Relaxed crystal structures

Mn2Cu (C2/m), relaxed in r2SCAN:
{"group": "C2/m", "cell": {"a": 4.528, "b": 2.755, "c": 12.876, "beta": 92.26}, "sites": [["Mn", "4i", 0.0157, 0, 0.2417], ["Mn", "4i", 0.3313, 0, 0.5861], ["Cu", "4i", 0.3332, 0, 0.0777]]}

Mn2Bi (Cmcm), relaxed in r2SCAN:
{"group": "Cmcm", "cell": {"a": 4.253, "b": 19.25, "c": 3.279}, "sites": [["Bi", "4c", 0, 0.3307, 0.25], ["Mn", "4c", 0, 0.9434, 0.25], ["Mn", "4c", 0, 0.5481, 0.25]]}

Mn2Pb (I4/mmm), relaxed in r2SCAN:
{"group": "I4/mmm", "cell": {"a": 3.163, "c": 12.12}, "sites": [["Mn", "4e", 0, 0, 0.3141], ["Pb", "2a", 0, 0, 0]]}

Mn2B (P4/nmm), relaxed in r2SCAN:
{"group": "P4/nmm", "origin": 2, "cell": {"a": 2.957, "c": 7.665}, "sites": [["Mn", "2c", 0.25, 0.25, 0.0936], ["Mn", "2c", 0.25, 0.25, 0.6306], ["B", "2c", 0.25, 0.25, 0.3593]]}

Mn2Si (P4/nmm), relaxed in r2SCAN:
{"group": "P4/nmm", "origin": 2, "cell": {"a": 2.992, "c": 8.025}, "sites": [["Mn", "2c", 0.25, 0.25, 0.0881], ["Mn", "2c", 0.25, 0.25, 0.7186], ["Si", "2c", 0.25, 0.25, 0.411]]}

Mn2B (P-1), relaxed in r2SCAN:
{"group": "P-1", "cell": {"a": 4.147, "b": 4.17, "c": 18.544, "alpha": 93.49, "beta": 86.95, "gamma": 90.5}, "sites": [["Mn", "2i", 0.1055, 0.6304, 0.0615], ["Mn", "2i", 0.6025, 0.1225, 0.0624], ["Mn", "2i", 0.0824, 0.1596, 0.1546], ["Mn", "2i", 0.5829, 0.6543, 0.1532], ["Mn", "2i", 0.0609, 0.6832, 0.2458], ["Mn", "2i", 0.5594, 0.1811, 0.247], ["Mn", "2i", 0.0385, 0.2062, 0.336], ["Mn", "2i", 0.5384, 0.7061, 0.3375], ["Mn", "2i", 0.7591, 0.9906, 0.4563], ["Mn", "2i", 0.2615, 0.4859, 0.4563], ["B", "2i", 0.111, 0.1218, 0.0312], ["B", "2i", 0.0308, 0.715, 0.3694], ["B", "2i", 0.5314, 0.2141, 0.3666], ["B", "2i", 0.2696, 0.9803, 0.4233], ["B", "2i", 0.7664, 0.4785, 0.4233]]}
